Relaxed structures from a DFT study of Mg on Si's site in Si (Fd-3m)

They can include metastable forms and reference structures, such as a clean host or a free molecule. Learned potentials proposed many of the starting structures, and made any amorphous part.

A periodic cell (MgSi511, net moment 2 μB), relaxed in r2SCAN:
512
Lattice="21.777 0 0 0 0 21.777 0 -21.777 0" pbc="T T T"
Si 19.056 -19.055 -0.001
Si 0 -16.332 -0.001
Si 5.445 -16.332 -0.002
Si 16.334 -16.331 -0.002
Si 2.722 -13.611 -0.001
Si 8.167 -13.611 -0.002
Si 13.611 -13.608 -0.002
Si 19.054 -13.611 -0.001
Si -0.001 -10.89 0
Si 5.445 -10.89 -0.001
Si 10.887 -10.886 -0.001
Si 16.331 -10.888 -0.001
Si 8.165 -8.161 0.001
Si 13.611 -8.166 -0.001
Si 19.052 -8.166 0
Si 5.453 -5.426 0.006
Si 16.331 -5.443 -0.001
Si 2.74 -2.713 0.006
Si 13.611 -2.72 -0.002
Si 19.052 -2.721 -0.001
Si 0.005 -0.001 0.001
Si 16.332 0.002 -0.002
Si 4.091 -6.819 1.344
Si 1.347 -4.074 1.344
Si 6.84 -4.044 1.326
Si 4.121 -1.325 1.327
Si 1.367 -20.418 1.363
Si 6.812 -20.409 1.353
Si 12.254 -20.41 1.358
Si 17.692 -20.414 1.359
Si 4.085 -17.693 1.359
Si 9.532 -17.688 1.357
Si 14.973 -17.691 1.359
Si 20.417 -17.693 1.36
Si 1.361 -14.972 1.361
Si 6.806 -14.971 1.36
Si 12.251 -14.969 1.359
Si 17.694 -14.971 1.36
Si 4.083 -12.251 1.361
Si 20.414 -12.252 1.362
Si 9.528 -12.25 1.359
Si 14.971 -12.249 1.36
Si 1.36 -9.528 1.364
Si 6.806 -9.528 1.36
Si 12.249 -9.526 1.36
Si 17.691 -9.528 1.362
Si 9.524 -6.798 1.362
Si 14.97 -6.805 1.361
Si 20.414 -6.805 1.364
Si 12.249 -4.081 1.359
Si 17.692 -4.082 1.361
Si 9.533 -1.353 1.354
Si 14.971 -1.359 1.36
Si 20.415 -1.36 1.36
Si 2.575 -5.591 2.623
Si 5.532 -2.634 2.634
Si 13.611 -21.774 2.72
Si 8.202 -21.74 2.721
Si 0.002 -19.055 2.72
Si 5.448 -19.054 2.717
Si 16.332 -19.053 2.721
Si 10.907 -19.035 2.718
Si 2.723 -16.333 2.721
Si 8.168 -16.331 2.72
Si 13.616 -16.326 2.72
Si 19.055 -16.333 2.721
Si -0.001 -13.612 2.722
Si 5.444 -13.611 2.721
Si 10.889 -13.61 2.721
Si 16.329 -13.613 2.721
Si 2.72 -10.893 2.723
Si 8.167 -10.89 2.721
Si 13.61 -10.888 2.721
Si 19.038 -10.904 2.721
Si 5.441 -8.172 2.725
Si 10.888 -8.163 2.719
Si 16.33 -8.167 2.722
Si 21.739 -8.203 2.726
Si 8.16 -5.426 2.713
Si 13.609 -5.442 2.721
Si 19.05 -5.445 2.723
Si 10.888 -2.717 2.717
Si 16.331 -2.721 2.721
Si 21.771 -2.724 2.725
Si 2.74 -0.005 2.714
Si 19.052 0.002 2.721
Si 6.84 -1.325 4.045
Si 4.086 -20.414 4.08
Si 9.554 -20.389 4.078
Si 14.971 -20.414 4.082
Si 20.404 -20.403 4.08
Si 1.361 -17.694 4.082
Si 6.807 -17.693 4.081
Si 12.26 -17.682 4.082
Si 17.689 -17.689 4.082
Si 4.083 -14.972 4.083
Si 9.528 -14.971 4.082
Si 14.972 -14.97 4.083
Si 20.414 -14.973 4.084
Si 1.358 -12.252 4.085
Si 6.805 -12.251 4.083
Si 12.253 -12.253 4.081
Si 17.684 -12.259 4.085
Si 20.388 -9.554 4.09
Si 4.081 -9.533 4.085
Si 9.539 -9.539 4.079
Si 14.97 -9.528 4.084
Si 1.312 -6.853 4.097
Si 6.822 -6.819 4.074
Si 12.249 -6.804 4.082
Si 17.69 -6.807 4.085
Mg 4.092 -4.073 4.073
Si 9.528 -4.079 4.08
Si 14.97 -4.082 4.083
Si 20.409 -4.085 4.085
Si 12.249 -1.359 4.081
Si 17.692 -1.36 4.083
Si 1.347 -1.343 4.075
Si 10.889 -21.772 5.441
Si 21.76 -21.761 5.443
Si 2.725 -19.054 5.441
Si 8.17 -19.053 5.441
Si 13.611 -19.053 5.443
Si 19.047 -19.047 5.446
Si 0 -16.333 5.443
Si 5.445 -16.333 5.443
Si 10.889 -16.331 5.443
Si 16.33 -16.331 5.445
Si 2.721 -13.613 5.445
Si 8.166 -13.611 5.444
Si 13.611 -13.612 5.445
Si 19.052 -13.614 5.445
Si 5.443 -10.893 5.446
Si 10.895 -10.895 5.446
Si 16.328 -10.891 5.445
Si 21.77 -10.897 5.448
Si 8.181 -8.182 5.443
Si 13.609 -8.165 5.443
Si 19.045 -8.172 5.448
Si 10.888 -5.441 5.441
Si 16.33 -5.444 5.445
Si 8.16 -2.713 5.426
Si 13.609 -2.72 5.443
Si 19.05 -2.722 5.446
Si 5.452 -0.005 5.426
Si 16.331 0.001 5.444
Si 2.715 -8.183 5.45
Si 21.76 -5.45 5.45
Si 5.543 -5.591 5.59
Si 2.576 -2.623 5.59
Si 1.364 -20.416 6.802
Si 6.803 -20.418 6.798
Si 12.25 -20.415 6.805
Si 17.691 -20.415 6.805
Si 4.083 -17.694 6.805
Si 9.527 -17.692 6.805
Si 14.971 -17.694 6.805
Si 20.415 -17.693 6.805
Si 1.36 -14.973 6.806
Si 6.805 -14.972 6.805
Si 12.248 -14.971 6.805
Si 17.692 -14.973 6.807
Si 4.081 -12.252 6.808
Si 9.527 -12.251 6.805
Si 14.969 -12.25 6.807
Si 20.411 -12.256 6.809
Si 1.354 -9.538 6.812
Si 6.801 -9.528 6.805
Si 12.249 -9.527 6.805
Si 17.687 -9.531 6.809
Si 9.526 -6.802 6.802
Si 14.969 -6.806 6.806
Si 20.405 -6.811 6.812
Si 6.822 -4.074 6.818
Si 12.248 -4.082 6.804
Si 17.69 -4.084 6.807
Si 9.524 -1.362 6.798
Si 14.97 -1.36 6.805
Si 20.414 -1.364 6.805
Si 4.091 -1.343 6.818
Si 4.069 -6.853 6.853
Si 1.313 -4.096 6.853
Si 2.723 -21.762 8.182
Si 0 -19.055 8.166
Si 5.446 -19.055 8.164
Si 10.888 -19.055 8.165
Si 16.331 -19.054 8.167
Si 2.722 -16.333 8.166
Si 8.167 -16.332 8.166
Si 13.61 -16.333 8.166
Si 19.053 -16.334 8.168
Si 5.444 -13.612 8.167
Si 10.888 -13.611 8.167
Si 16.331 -13.611 8.167
Si 21.774 -13.615 8.169
Si 2.718 -10.897 8.173
Si 8.165 -10.89 8.166
Si 13.608 -10.889 8.168
Si 19.052 -10.89 8.168
Si 5.44 -8.203 8.203
Si 10.887 -8.165 8.165
Si 16.327 -8.168 8.169
Si 21.773 -8.169 8.17
Si 2.715 -5.45 8.183
Si 8.18 -5.442 8.182
Si 13.609 -5.443 8.166
Si 19.045 -5.447 8.173
Si 5.441 -2.724 8.172
Si 10.887 -2.719 8.164
Si 16.33 -2.722 8.167
Si 21.739 -2.726 8.203
Si 8.164 -0.001 8.161
Si 13.61 0.002 8.166
Si 19.052 0 8.166
Si 4.086 -20.404 9.539
Si 9.526 -20.417 9.524
Si 14.971 -20.415 9.528
Si 20.417 -20.418 9.526
Si 1.361 -17.693 9.527
Si 6.806 -17.693 9.526
Si 12.248 -17.694 9.526
Si 17.693 -17.695 9.528
Si 4.082 -14.973 9.528
Si 9.527 -14.972 9.528
Si 14.97 -14.972 9.528
Si 20.413 -14.974 9.53
Si 1.356 -12.256 9.532
Si 6.804 -12.252 9.529
Si 17.691 -12.251 9.529
Si 12.247 -12.249 9.528
Si 9.525 -9.525 9.526
Si 14.968 -9.529 9.53
Si 20.412 -9.53 9.531
Si 1.354 -6.811 9.538
Si 6.801 -6.805 9.528
Si 12.249 -6.805 9.527
Si 17.687 -6.809 9.531
Si 4.081 -4.085 9.533
Si 9.538 -4.079 9.539
Si 14.97 -4.083 9.528
Si 1.36 -1.364 9.528
Si 6.805 -1.36 9.528
Si 12.249 -1.36 9.526
Si 17.691 -1.361 9.529
Si 4.076 -9.554 9.554
Si 20.388 -4.089 9.554
Si 8.166 -19.055 10.887
Si 13.61 -19.054 10.888
Si 19.055 -19.056 10.888
Si 2.72 -19.047 10.896
Si -0.002 -16.334 10.889
Si 5.445 -16.333 10.888
Si 10.889 -16.332 10.888
Si 16.332 -16.333 10.889
Si 2.721 -13.614 10.891
Si 8.167 -13.611 10.888
Si 13.61 -13.61 10.889
Si 19.053 -13.611 10.89
Si 5.445 -10.904 10.905
Si 10.887 -10.887 10.888
Si 16.331 -10.889 10.89
Si 21.775 -10.89 10.891
Si 2.718 -8.172 10.897
Si 8.165 -8.166 10.89
Si 13.608 -8.167 10.889
Si 19.052 -8.168 10.891
Si 5.443 -5.445 10.893
Si 10.895 -5.445 10.895
Si 16.329 -5.444 10.891
Si 21.77 -5.447 10.897
Si 2.72 -2.722 10.893
Si 8.167 -2.721 10.89
Si 13.609 -2.721 10.888
Si 19.038 -2.72 10.905
Si -0.001 0 10.89
Si 5.445 0.001 10.89
Si 10.887 0.001 10.887
Si 16.331 0.002 10.888
Si 12.249 -20.415 12.247
Si 17.694 -20.416 12.249
Si 9.528 -17.693 12.247
Si 14.971 -17.694 12.249
Si 20.415 -17.695 12.25
Si 6.805 -14.971 12.249
Si 12.249 -14.971 12.249
Si 9.526 -12.248 12.249
Si 12.247 -9.527 12.25
Si 14.971 -1.36 12.249
Si 1.361 -20.415 12.251
Si 6.806 -20.415 12.25
Si 4.084 -17.69 12.253
Si 1.359 -14.973 12.251
Si 17.693 -14.972 12.25
Si 4.08 -12.259 12.259
Si 20.414 -12.251 12.251
Si 14.97 -12.25 12.25
Si 1.357 -9.531 12.256
Si 6.804 -9.528 12.252
Si 17.691 -9.529 12.251
Si 4.081 -6.807 12.253
Si 9.527 -6.805 12.251
Si 14.969 -6.806 12.251
Si 20.411 -6.809 12.256
Si 1.358 -4.084 12.253
Si 6.805 -4.082 12.251
Si 12.253 -4.081 12.253
Si 17.684 -4.085 12.259
Si 4.083 -1.36 12.251
Si 9.528 -1.359 12.25
Si 20.414 -1.361 12.252
Si -0.001 -19.054 13.611
Si 5.445 -19.053 13.611
Si 10.889 -19.053 13.608
Si 16.333 -19.054 13.61
Si 2.721 -16.331 13.613
Si 8.167 -16.332 13.608
Si 13.611 -16.332 13.61
Si 19.054 -16.333 13.611
Si -0.001 -13.611 13.612
Si 5.445 -13.613 13.614
Si 10.888 -13.609 13.61
Si 16.332 -13.61 13.611
Si 2.721 -10.891 13.614
Si 8.167 -10.888 13.612
Si 13.61 -10.888 13.611
Si 19.053 -10.889 13.612
Si 5.444 -8.166 13.613
Si 10.888 -8.166 13.611
Si 16.331 -8.166 13.612
Si 21.774 -8.168 13.616
Si 2.721 -5.444 13.613
Si 8.166 -5.443 13.612
Si 13.611 -5.444 13.613
Si 19.052 -5.444 13.614
Si -0.001 -2.722 13.613
Si 5.444 -2.721 13.612
Si 10.889 -2.721 13.611
Si 16.329 -2.72 13.614
Si 2.722 0.001 13.612
Si 8.167 0.002 13.611
Si 13.611 0.002 13.608
Si 19.054 0.002 13.612
Si 4.084 -20.415 14.972
Si 9.529 -20.413 14.969
Si 14.972 -20.415 14.97
Si 20.415 -20.415 14.972
Si 1.36 -17.694 14.972
Si 6.806 -17.691 14.969
Si 12.25 -17.692 14.97
Si 17.694 -17.694 14.972
Si 4.083 -14.97 14.971
Si 9.527 -14.97 14.97
Si 14.971 -14.971 14.971
Si 20.415 -14.972 14.973
Si 1.359 -12.25 14.974
Si 6.805 -12.249 14.972
Si 12.249 -12.248 14.972
Si 17.693 -12.25 14.973
Si 4.082 -9.528 14.973
Si 9.527 -9.527 14.972
Si 14.97 -9.527 14.973
Si 20.413 -9.529 14.975
Si 1.36 -6.806 14.974
Si 6.805 -6.805 14.972
Si 12.248 -6.805 14.972
Si 17.692 -6.806 14.974
Si 4.083 -4.082 14.973
Si 9.528 -4.082 14.972
Si 14.972 -4.082 14.971
Si 20.415 -4.083 14.973
Si 1.361 -1.36 14.973
Si 6.806 -1.359 14.972
Si 12.251 -1.359 14.969
Si 17.694 -1.36 14.972
Si 5.445 -21.774 16.332
Si 10.891 -21.773 16.329
Si 2.723 -19.053 16.332
Si 8.169 -19.051 16.329
Si 13.612 -19.053 16.331
Si 19.055 -19.054 16.333
Si 0 -16.333 16.333
Si 5.446 -16.326 16.327
Si 10.889 -16.33 16.331
Si 16.333 -16.332 16.332
Si 2.721 -13.612 16.332
Si 8.167 -13.608 16.332
Si 13.611 -13.609 16.332
Si 19.054 -13.61 16.333
Si -0.002 -10.889 16.334
Si 5.445 -10.887 16.333
Si 10.889 -10.887 16.333
Si 16.332 -10.888 16.333
Si 2.722 -8.165 16.334
Si 8.167 -8.165 16.332
Si 13.61 -8.165 16.333
Si 19.054 -8.167 16.334
Si 0 -5.443 16.334
Si 5.445 -5.442 16.334
Si 10.889 -5.443 16.332
Si 16.33 -5.444 16.332
Si 2.723 -2.72 16.334
Si 8.168 -2.72 16.332
Si 13.616 -2.72 16.327
Si 19.055 -2.721 16.333
Si 0 0.002 16.332
Si 16.334 0.002 16.332
Si 1.361 -20.415 17.693
Si 6.808 -20.41 17.688
Si 12.251 -20.413 17.692
Si 17.695 -20.415 17.694
Si 4.084 -17.682 17.683
Si 9.529 -17.691 17.692
Si 14.973 -17.692 17.693
Si 20.416 -17.694 17.694
Si 1.36 -14.972 17.694
Si 6.806 -14.969 17.691
Si 12.25 -14.97 17.693
Si 17.694 -14.971 17.694
Si 4.084 -12.253 17.69
Si 9.528 -12.247 17.693
Si 14.971 -12.248 17.694
Si 20.415 -12.249 17.695
Si 1.361 -9.527 17.694
Si 6.806 -9.526 17.694
Si 12.248 -9.526 17.694
Si 17.693 -9.527 17.695
Si 4.083 -6.804 17.694
Si 9.527 -6.804 17.693
Si 14.971 -6.805 17.694
Si 20.415 -6.805 17.694
Si 1.361 -4.082 17.694
Si 6.806 -4.081 17.694
Si 12.26 -4.082 17.683
Si 17.689 -4.081 17.69
Si 4.085 -1.359 17.694
Si 9.532 -1.357 17.688
Si 14.973 -1.359 17.692
Si 20.417 -1.36 17.694
Si 8.17 -21.772 19.048
Si 5.448 -19.035 19.036
Si 2.72 -10.895 19.048
Si 19.047 -5.445 19.048
Si 10.907 -2.718 19.036
Si 2.725 -21.773 19.054
Si 13.614 -21.773 19.052
Si 0.001 -19.055 19.055
Si 10.891 -19.052 19.052
Si 16.335 -19.053 19.053
Si 2.723 -16.332 19.054
Si 8.169 -16.328 19.051
Si 13.612 -16.33 19.053
Si 19.055 -16.332 19.054
Si -0.001 -13.611 19.055
Si 5.445 -13.61 19.054
Si 10.89 -13.607 19.053
Si 16.333 -13.609 19.054
Si 8.166 -10.886 19.055
Si 13.61 -10.887 19.054
Si 19.055 -10.887 19.056
Si 0 -8.165 19.056
Si 5.446 -8.163 19.055
Si 10.888 -8.164 19.055
Si 16.331 -8.166 19.055
Si 2.725 -5.44 19.055
Si 8.17 -5.441 19.054
Si 13.611 -5.443 19.054
Si 0.002 -2.719 19.055
Si 5.448 -2.717 19.055
Si 16.332 -2.721 19.054
Si 19.056 0.001 19.055
Si 4.088 -20.389 20.389
Si 9.53 -20.412 20.413
Si 14.974 -20.413 20.413
Si 20.418 -20.417 20.417
Si 1.361 -17.692 20.416
Si 6.808 -17.688 20.411
Si 12.251 -17.691 20.414
Si 17.695 -17.693 20.415
Si 4.084 -14.971 20.415
Si 9.53 -14.969 20.413
Si 14.972 -14.97 20.415
Si 20.415 -14.972 20.415
Si 1.361 -12.251 20.416
Si 6.806 -12.25 20.415
Si 12.249 -12.247 20.415
Si 17.694 -12.249 20.416
Si 4.086 -9.539 20.404
Si 9.526 -9.524 20.417
Si 14.971 -9.527 20.415
Si 20.417 -9.525 20.418
Si 1.364 -6.801 20.417
Si 6.803 -6.798 20.419
Si 12.25 -6.804 20.416
Si 17.692 -6.805 20.416
Si 4.086 -4.079 20.415
Si 9.554 -4.077 20.389
Si 14.971 -4.082 20.415
Si 20.404 -4.079 20.404
Si 1.368 -1.362 20.419
Si 6.812 -1.353 20.41
Si 12.254 -1.357 20.411
Si 17.693 -1.359 20.415
Si 5.445 -21.74 21.741
Si 8.202 -2.72 21.741
Si 10.895 -21.772 21.772
Si 2.725 -19.053 21.773
Si 13.614 -19.051 21.774
Si 8.17 -19.047 21.772
Si 10.891 -16.328 21.774
Si 2.723 -8.182 21.762
Si 10.889 -5.441 21.773
Si 21.761 -5.442 21.762
